Relaxed surfaces of LaNi2 (Fd-3m)

Miller indices refer to the conventional cell with roughly a = 7.3 Å. A slab's termination, or an adsorbate's site, needn't be the most stable one. Unless it was free, the lattice is the bulk crystal's, which may come from another functional.

A (311) slab (16 La and 32 Ni atoms), relaxed in r2SCAN with the first 22 atoms held:
48
Lattice="8.9539 0 0 2.9846 9.899 0 0 0 24.4572" pbc="T T F"
La 3.731 0.225 10.851
La 5.223 5.174 10.851
Ni 6.715 0.675 11.126
Ni 2.985 3.15 11.126
Ni 7.462 3.15 11.126
Ni 8.208 5.624 11.126
Ni 4.477 8.099 11.126
Ni 8.954 8.099 11.126
La 0.746 1.125 11.402
La 2.238 6.074 11.402
Ni 5.223 2.475 12.229
Ni 6.715 7.424 12.229
La 9.7 3.825 13.055
La 11.192 8.774 13.055
Ni 2.985 1.8 13.331
Ni 7.462 1.8 13.331
Ni 3.731 4.275 13.331
Ni 4.477 6.749 13.331
Ni 8.954 6.749 13.331
Ni 5.223 9.224 13.331
La 6.715 4.725 13.606
La 8.208 9.674 13.606
La 4.097 2.601 8.103
La 5.845 7.855 8.247
Ni 5.099 5.193 8.256
La 7.787 1.768 8.626
La 9.427 6.584 8.572
Ni 1.924 2.095 9.133
Ni 2.774 4.6 9.097
Ni 7.285 4.587 9.108
Ni 3.524 7 9.097
Ni 4.207 9.566 9.143
Ni 8.789 9.485 9.161
Ni 9.519 3.919 9.972
Ni 11.015 8.793 9.988
Ni 0.924 1.106 14.47
Ni 2.419 5.98 14.485
Ni 7.732 0.332 15.315
Ni 3.149 0.414 15.296
Ni 4.653 5.312 15.35
Ni 10.015 7.804 15.325
Ni 8.415 2.899 15.36
Ni 9.165 5.299 15.361
La 4.151 8.131 15.831
La 2.511 3.315 15.886
La 6.094 2.044 16.21
Ni 6.84 4.706 16.201
La 7.842 7.297 16.354

A (311) slab with C added as an adsorbate (1 C, 16 La and 32 Ni atoms), relaxed in r2SCAN with the first 27 atoms held:
49
Lattice="8.9539 0 0 2.9846 9.899 0 0 0 24.4572" pbc="T T F"
La 4.097 2.601 6.853
Ni 5.099 5.193 7.006
La 5.845 7.855 6.997
La 9.427 6.584 7.322
La 7.787 1.768 7.376
Ni 2.774 4.6 7.847
Ni 3.524 7 7.847
Ni 1.924 2.095 7.883
Ni 7.285 4.587 7.858
Ni 8.789 9.485 7.911
Ni 4.207 9.566 7.893
Ni 9.519 3.919 8.722
Ni 11.015 8.793 8.738
La 3.731 0.225 9.601
La 5.223 5.174 9.601
Ni 6.715 0.675 9.876
Ni 2.985 3.15 9.876
Ni 7.462 3.15 9.876
Ni 8.208 5.624 9.876
Ni 4.477 8.099 9.876
Ni 8.954 8.099 9.876
La 0.746 1.125 10.152
La 2.238 6.074 10.152
Ni 5.223 2.475 10.979
Ni 6.715 7.424 10.979
La 9.7 3.825 11.805
La 11.192 8.774 11.805
Ni 7.391 1.85 12.035
Ni 8.991 6.747 12.027
Ni 3.048 1.82 12.083
Ni 3.714 4.138 12.087
Ni 4.461 6.813 12.06
Ni 5.165 9.17 12.073
La 6.632 5.147 12.594
La 7.968 9.348 12.599
Ni 0.84 1.15 13.147
Ni 2.369 5.989 13.117
Ni 7.639 0.341 13.99
Ni 2.978 0.478 14.089
Ni 8.301 2.907 14.139
Ni 4.348 5.184 14.123
Ni 9.229 5.395 14.111
Ni 9.97 7.754 14.142
La 5.536 2.278 14.245
La 4.204 8.034 14.626
La 2.145 3.215 14.825
C 7.922 4.477 15.033
Ni 6.298 5.155 15.398
La 8.175 7.244 15.732

A (311) slab with C added as an adsorbate (1 C, 16 La and 32 Ni atoms), relaxed in r2SCAN with the first 27 atoms held:
49
Lattice="8.9539 0 0 2.9846 9.899 0 0 0 24.4572" pbc="T T F"
La 4.097 2.601 6.853
Ni 5.099 5.193 7.006
La 5.845 7.855 6.997
La 9.427 6.584 7.322
La 7.787 1.768 7.376
Ni 2.774 4.6 7.847
Ni 3.524 7 7.847
Ni 1.924 2.095 7.883
Ni 7.285 4.587 7.858
Ni 8.789 9.485 7.911
Ni 4.207 9.566 7.893
Ni 9.519 3.919 8.722
Ni 11.015 8.793 8.738
La 3.731 0.225 9.601
La 5.223 5.174 9.601
Ni 6.715 0.675 9.876
Ni 2.985 3.15 9.876
Ni 7.462 3.15 9.876
Ni 8.208 5.624 9.876
Ni 4.477 8.099 9.876
Ni 8.954 8.099 9.876
La 0.746 1.125 10.152
La 2.238 6.074 10.152
Ni 5.223 2.475 10.979
Ni 6.715 7.424 10.979
La 9.7 3.825 11.805
La 11.192 8.774 11.805
Ni 7.376 1.851 12.022
Ni 8.962 6.739 12.018
Ni 3.06 1.907 12.145
Ni 3.728 4.233 12.096
Ni 4.382 6.767 12.102
Ni 5.19 9.008 12.095
La 6.613 5.041 12.449
La 8.109 9.48 12.433
Ni 2.276 5.985 13.186
Ni 0.73 1.295 13.315
C 2.418 1.811 13.876
Ni 7.5 0.346 13.962
Ni 8.077 3.027 14.029
Ni 2.9 0.096 14.098
Ni 8.961 5.417 14.137
Ni 9.882 7.778 14.123
La 5.227 2.391 14.246
Ni 4.429 5.292 14.196
La 3.894 8.017 14.713
Ni 6.688 4.865 15.018
La 2.003 3.957 15.137
La 7.732 7.477 15.338

A (311) slab with C added as an adsorbate (1 C, 16 La and 32 Ni atoms), relaxed in r2SCAN with the first 27 atoms held:
49
Lattice="8.9539 0 0 2.9846 9.899 0 0 0 24.4572" pbc="T T F"
La 4.097 2.601 6.853
Ni 5.099 5.193 7.006
La 5.845 7.855 6.997
La 9.427 6.584 7.322
La 7.787 1.768 7.376
Ni 2.774 4.6 7.847
Ni 3.524 7 7.847
Ni 1.924 2.095 7.883
Ni 7.285 4.587 7.858
Ni 8.789 9.485 7.911
Ni 4.207 9.566 7.893
Ni 9.519 3.919 8.722
Ni 11.015 8.793 8.738
La 3.731 0.225 9.601
La 5.223 5.174 9.601
Ni 6.715 0.675 9.876
Ni 2.985 3.15 9.876
Ni 7.462 3.15 9.876
Ni 8.208 5.624 9.876
Ni 4.477 8.099 9.876
Ni 8.954 8.099 9.876
La 0.746 1.125 10.152
La 2.238 6.074 10.152
Ni 5.223 2.475 10.979
Ni 6.715 7.424 10.979
La 9.7 3.825 11.805
La 11.192 8.774 11.805
Ni 7.496 1.769 12.027
Ni 2.987 1.871 12.041
Ni 8.889 6.758 12.008
Ni 3.658 4.257 12.062
Ni 5.246 9.146 12.102
Ni 4.556 6.844 12.154
La 5.164 0.084 12.519
La 6.466 4.383 12.489
Ni 0.884 1.091 13.164
Ni 2.359 6.085 13.17
Ni 9.089 5.358 14.037
Ni 9.911 7.89 13.992
Ni 3.028 0.412 14.077
Ni 7.691 0.427 14.091
Ni 8.388 2.853 14.101
Ni 4.533 5.47 14.167
La 7.183 7.331 14.285
La 2.731 3.221 14.696
La 3.77 8.4 14.764
C 5.178 3.996 15.036
Ni 6.932 4.526 15.074
La 6.142 1.744 15.593

A (311) slab (16 La and 32 Ni atoms), relaxed in r2SCAN with the first 27 atoms held:
48
Lattice="8.9539 0 0 2.9846 9.899 0 0 0 24.4572" pbc="T T F"
La 4.097 2.601 6.853
Ni 5.099 5.193 7.006
La 5.845 7.855 6.997
La 9.427 6.584 7.322
La 7.787 1.768 7.376
Ni 2.774 4.6 7.847
Ni 3.524 7 7.847
Ni 1.924 2.095 7.883
Ni 7.285 4.587 7.858
Ni 8.789 9.485 7.911
Ni 4.207 9.566 7.893
Ni 9.519 3.919 8.722
Ni 11.015 8.793 8.738
La 3.731 0.225 9.601
La 5.223 5.174 9.601
Ni 6.715 0.675 9.876
Ni 2.985 3.15 9.876
Ni 7.462 3.15 9.876
Ni 8.208 5.624 9.876
Ni 4.477 8.099 9.876
Ni 8.954 8.099 9.876
La 0.746 1.125 10.152
La 2.238 6.074 10.152
Ni 5.223 2.475 10.979
Ni 6.715 7.424 10.979
La 9.7 3.825 11.805
La 11.192 8.774 11.805
Ni 7.386 1.815 12.025
Ni 9 6.75 12.029
Ni 3.051 1.828 12.097
Ni 3.744 4.138 12.124
Ni 4.441 6.788 12.056
Ni 5.156 9.153 12.066
La 6.675 5.114 12.478
La 7.957 9.366 12.617
Ni 0.823 1.144 13.137
Ni 2.406 5.906 13.216
Ni 7.65 0.264 13.962
Ni 8.297 2.949 14.048
Ni 2.966 0.465 14.076
Ni 4.543 5.203 14.146
Ni 9.162 5.315 14.138
Ni 10.002 7.713 14.109
La 5.602 2.311 14.256
La 4.226 7.983 14.581
La 2.13 3.222 14.794
Ni 6.842 4.805 14.997
La 8.209 7.157 15.633
